Relaxed structures from a DFT study of B on Al's site at the intrinsic stacking fault on (111) in AlSb (F-43m)

They can include metastable forms, forms that only their symmetry keeps from distorting, and reference structures, such as a clean host or a free molecule. Many lattices were held, and may come from another functional. Learned potentials proposed many of the starting structures, and made any amorphous part.

A periodic cell with the fault and a point defect at one site (95 Al, 1 B and 96 Sb atoms), relaxed in r2SCAN:
192
Lattice="13.1117 -7.5701 0 0 15.1401 0 0 0 28.5801" pbc="T T T"
Sb 0 0 2.356
Sb 6.56 -3.786 2.656
Sb 10.928 -3.783 2.655
Sb 4.371 0 2.656
Sb 8.741 0.001 2.653
Sb 2.183 3.787 2.656
Sb 6.552 3.784 2.656
Sb 10.925 3.786 2.656
Sb -0.001 7.575 2.656
Sb 4.37 7.571 2.653
Sb 8.741 7.569 2.655
Sb 2.187 11.356 2.656
Al 8.745 -5.048 3.545
Al 6.557 -1.263 3.544
Al 10.927 -1.259 3.544
Al 2.146 -1.238 3.466
Al 0 2.478 3.465
Al 4.367 2.523 3.546
Al 8.738 2.525 3.544
Al 2.184 6.312 3.544
Al 6.554 6.308 3.544
Al 10.966 6.332 3.465
Al 0 10.098 3.546
Al 4.373 10.095 3.544
Sb 8.742 -5.046 6.221
Sb 6.553 -1.258 6.219
Sb 10.925 -1.263 6.219
Sb 2.16 -1.246 6.162
Sb 0 2.495 6.161
Sb 4.369 2.524 6.222
Sb 8.744 2.526 6.219
Sb 2.185 6.307 6.219
Sb 6.557 6.312 6.219
Sb 10.952 6.324 6.162
Sb 0 10.096 6.222
Sb 4.367 10.096 6.219
Al 10.932 -6.31 7.099
Al 4.349 -2.509 7.081
Al 8.738 -2.522 7.112
Al 2.179 1.26 7.1
Al 6.556 1.266 7.113
Al 10.928 1.261 7.113
Al -0.001 5.023 7.081
Al 4.373 5.048 7.113
Al 8.762 5.061 7.081
Al 2.183 8.831 7.113
Al 6.555 8.836 7.112
Al 0 12.625 7.1
Sb 10.929 -6.309 9.779
Sb 4.36 -2.516 9.766
Sb 8.74 -2.522 9.789
Sb 2.182 1.261 9.779
Sb 6.556 1.264 9.789
Sb 10.926 1.262 9.789
Sb 0 5.036 9.766
Sb 4.371 5.048 9.789
Sb 8.751 5.054 9.766
Sb 2.184 8.832 9.789
Sb 6.555 8.834 9.788
Sb 0 12.621 9.779
Al 6.547 -3.779 10.677
Al 10.927 -3.786 10.683
Al 0 0.002 10.687
Al 4.367 0.002 10.683
Al 8.741 0.001 10.689
Al 2.184 3.784 10.683
Al 6.564 3.792 10.677
Al 10.928 3.789 10.683
Al 0 7.561 10.677
Al 4.37 7.572 10.689
Al 8.744 7.572 10.683
Al 2.183 11.359 10.683
Sb 6.552 -3.782 13.369
Sb 10.928 -3.784 13.374
Sb 0 0.001 13.376
Sb 4.37 -0.001 13.375
Sb 8.741 0.001 13.378
Sb 2.183 3.786 13.375
Sb 6.559 3.788 13.37
Sb 10.925 3.787 13.375
Sb 0 7.566 13.37
Sb 4.37 7.571 13.378
Sb 8.741 7.569 13.374
Sb 2.186 11.357 13.375
Al 10.925 -6.307 14.278
Al 4.37 -2.523 14.285
Al 8.739 -2.525 14.276
Al 2.185 1.262 14.278
Al 6.554 1.264 14.276
Al 10.928 1.262 14.276
Al -0.001 5.048 14.285
Al 4.371 5.045 14.276
Al 8.74 5.047 14.285
Al 2.182 8.832 14.276
Al 6.556 8.834 14.276
Al -0.001 12.617 14.279
Sb 10.926 -6.308 16.968
Sb 4.375 -2.526 16.978
Sb 8.741 -2.524 16.966
Sb 2.186 1.262 16.968
Sb 6.555 1.262 16.966
Sb 10.928 1.262 16.967
Sb 4.371 5.046 16.967
Sb 8.737 5.044 16.978
Sb 0.001 5.052 16.978
Sb 2.185 8.832 16.966
Sb 6.557 8.832 16.966
Sb 0 12.616 16.968
Al 6.563 -3.789 17.876
Al 10.926 -3.785 17.867
Al 0 0 17.862
Al 4.372 0.001 17.868
Al 8.742 0 17.863
Al 2.187 3.785 17.868
Al 6.55 3.781 17.877
Al 10.927 3.784 17.868
Al 0.001 7.578 17.877
Al 4.371 7.57 17.862
Al 8.741 7.571 17.867
Al 2.185 11.354 17.868
Sb 10.927 -3.783 20.546
Sb 0 -0.001 20.538
Sb 4.373 -0.002 20.546
Sb 8.741 -0.001 20.54
Sb 2.185 3.787 20.547
Sb 10.924 3.783 20.547
Sb 4.371 7.569 20.54
Sb 8.739 7.568 20.546
Sb 2.188 11.353 20.547
Sb 6.572 -3.795 20.559
Sb 6.54 3.775 20.559
Sb 0 7.589 20.559
Al 2.185 -1.262 21.432
Al 6.56 -1.266 21.438
Al 10.929 -1.257 21.438
Al 0 2.522 21.431
Al 8.736 2.522 21.438
Al 2.184 6.313 21.438
Al 6.553 6.304 21.438
Al 10.927 6.308 21.432
Al 4.377 10.092 21.438
Al 8.761 -5.058 21.468
Al 4.352 2.511 21.468
Al 0.001 10.115 21.469
Sb 2.186 -1.263 24.108
Sb 6.563 -1.268 24.115
Sb 10.928 -1.253 24.115
Sb 0 2.524 24.108
Sb 8.733 2.52 24.115
Sb 2.184 6.317 24.115
Sb 6.549 6.302 24.115
Sb 10.926 6.307 24.108
Sb 4.38 10.09 24.115
Sb 8.781 -5.07 24.159
Sb 4.331 2.5 24.16
Sb 0 10.138 24.16
Al 4.372 -2.524 25.001
Al 8.751 -2.531 25.008
Al 6.545 1.257 25.009
Al 10.928 1.273 25.009
Al 0 5.048 25
Al 4.362 5.04 25.009
Al 8.74 5.046 25
Al 2.185 8.843 25.009
Al 6.568 8.827 25.009
Al 10.98 -6.339 25.068
Al 2.133 1.231 25.069
Al 0.001 12.677 25.069
Sb 8.783 -2.555 27.682
Sb 4.381 -2.529 27.675
Sb 6.506 1.243 27.683
Sb 10.934 1.314 27.683
Sb 4.329 5.015 27.683
Sb 8.731 5.041 27.675
Sb 0 5.059 27.675
Sb 6.606 8.812 27.682
Sb 2.178 8.884 27.683
Sb 11.171 -6.448 27.772
Sb 1.942 1.123 27.773
Sb 0 12.896 27.773
Al 10.979 -3.855 28.566
Al 6.572 -3.794 28.561
B 0.001 -0.001 28.565
Al 4.284 -0.01 28.566
Al 8.74 0 28.559
Al 2.133 3.717 28.567
Al 6.54 3.777 28.561
Al 10.96 3.865 28.567
Al 0 7.588 28.561
Al 4.372 7.571 28.559
Al 8.829 7.56 28.566
Al 2.152 11.435 28.567
